Relaxed structures: LaSnSbO6

In LaSnSbO6, every O atom was replaced by S or Se. Each began in the structure of LaSnSbO6, and the atoms and the lattice relaxed within its symmetry.

LaSnSbS6 (P312), relaxed in PBEsol:
{"group": "P312", "cell": {"a": 6.418, "c": 6.287}, "sites": [["La", "1a", 0, 0, 0], ["S", "6l", 0.3695, 0.0037, 0.2638], ["Sb", "1f", "2/3", "1/3", 0.5], ["Sn", "1d", "1/3", "2/3", 0.5]]}

LaSnSbS6 (P312), relaxed in HSE06:
{"group": "P312", "cell": {"a": 6.447, "c": 6.33}, "sites": [["La", "1a", 0, 0, 0], ["S", "6l", 0.3713, 0.0047, 0.269], ["Sb", "1f", "2/3", "1/3", 0.5], ["Sn", "1d", "1/3", "2/3", 0.5]]}

LaSnSbSe6 (P312), unstable to distortion according to a learned potential, relaxed in PBEsol:
{"group": "P312", "cell": {"a": 6.742, "c": 6.55}, "sites": [["La", "1a", 0, 0, 0], ["Sb", "1f", "2/3", "1/3", 0.5], ["Se", "6l", 0.3694, 0.0011, 0.2556], ["Sn", "1d", "1/3", "2/3", 0.5]]}

LaSnSbSe6 (P312), unstable to distortion according to a learned potential, relaxed in HSE06:
{"group": "P312", "cell": {"a": 6.777, "c": 6.611}, "sites": [["La", "1a", 0, 0, 0], ["Sb", "1f", "2/3", "1/3", 0.5], ["Se", "6l", 0.371, 0.0026, 0.2624], ["Sn", "1d", "1/3", "2/3", 0.5]]}
